Relaxed point defects in CuTaO3 (C2/m)

Each is one defect in a periodic cell, named by the atoms that it adds and removes. Nearby atoms may have rearranged, and its site needn't be the most stable one. Unless it was free, the lattice is the bulk crystal's, which may come from another functional.

O in place of one Ta atom (Cu16O49Ta15, charge -5), loosely relaxed in r2SCAN:
80
Lattice="0.0257 -8.5354 -6.7623 -0.0257 -8.5354 6.7623 -9.498 0 -6.7646" pbc="T T T"
O -8.407 -8.546 -10.659
Ta -9.37 -10.211 -10.041
Ta -9.342 -6.876 -10.041
O -6.099 -7.17 -9.659
O -5.98 -9.902 -9.554
O -8.73 -10.155 -8.339
O -8.763 -6.901 -8.318
Cu -6.828 -12.668 -8.15
Cu -2.033 -8.502 -8.133
Cu -6.807 -4.506 -8.12
Cu -4.837 -10.267 -7.4
Cu -5.072 -6.621 -7.308
O -6.331 -7.945 -6.853
O -7.826 -12.782 -6.657
Cu -9.445 -9.812 -6.721
Cu -9.46 -7.175 -6.674
O -2.991 -8.392 -6.632
O -7.823 -4.386 -6.631
O -5.643 -9.158 -6.185
Cu -7.483 -8.257 -5.445
O -5.678 -14.189 -5.209
O -0.956 -9.964 -5.172
O -5.685 -2.929 -5.226
O -5.696 -11.468 -5.09
O -0.946 -7.093 -5.134
O -5.736 -5.709 -5.083
Ta -7.123 -12.817 -4.981
Ta -2.288 -8.526 -4.95
Ta -7.138 -4.286 -4.95
O -8.256 -2.9 -4.17
O -8.264 -14.148 -4.143
O -8.256 -11.43 -4.122
O -3.491 -9.893 -4.122
O -3.529 -7.237 -4.067
O -8.285 -5.601 -4.021
O -3.509 -12.743 -3.817
O -8.269 -8.528 -3.759
O -3.519 -4.378 -3.825
Ta -4.733 -11.104 -3.491
Ta -4.751 -5.992 -3.459
Ta -4.873 -14.572 -3.354
Ta -9.489 -10.248 -3.397
Ta -9.501 -6.84 -3.353
Ta -4.832 -2.52 -3.401
O -5.993 -12.849 -2.986
O -1.216 -8.549 -2.991
O -5.982 -4.233 -3.005
O -1.292 -11.463 -2.775
O -1.303 -5.654 -2.779
O -1.21 -2.896 -2.67
O -1.248 -14.23 -2.601
O -5.992 -9.926 -2.64
O -6.019 -7.139 -2.597
Ta -2.386 -12.773 -1.92
Ta -2.363 -4.327 -1.938
Ta -7.073 -8.558 -1.841
O -3.843 -14.233 -1.667
O -3.892 -11.437 -1.661
O -3.785 -2.844 -1.737
O -8.6 -9.931 -1.623
O -8.607 -7.178 -1.59
O -3.895 -5.635 -1.647
Cu -2.068 -8.511 -1.374
O -1.771 -12.705 -0.204
O -1.766 -4.375 -0.215
Cu -4.8 -11.568 -0.064
O -6.45 -8.567 -0.133
Cu -0.006 -15.751 0.04
Cu -4.778 -5.543 -0.032
Cu -0.012 -1.319 0.005
O -3.035 -8.464 0.13
Cu -2.652 -12.819 1.35
Cu -2.648 -4.302 1.346
Cu -7.419 -8.541 1.385
O -0.886 -9.889 1.646
O -0.932 -7.118 1.687
Ta -2.457 -8.523 1.852
O -3.509 -9.967 2.511
O -3.541 -7.175 2.625
O -1.254 -8.556 3.768
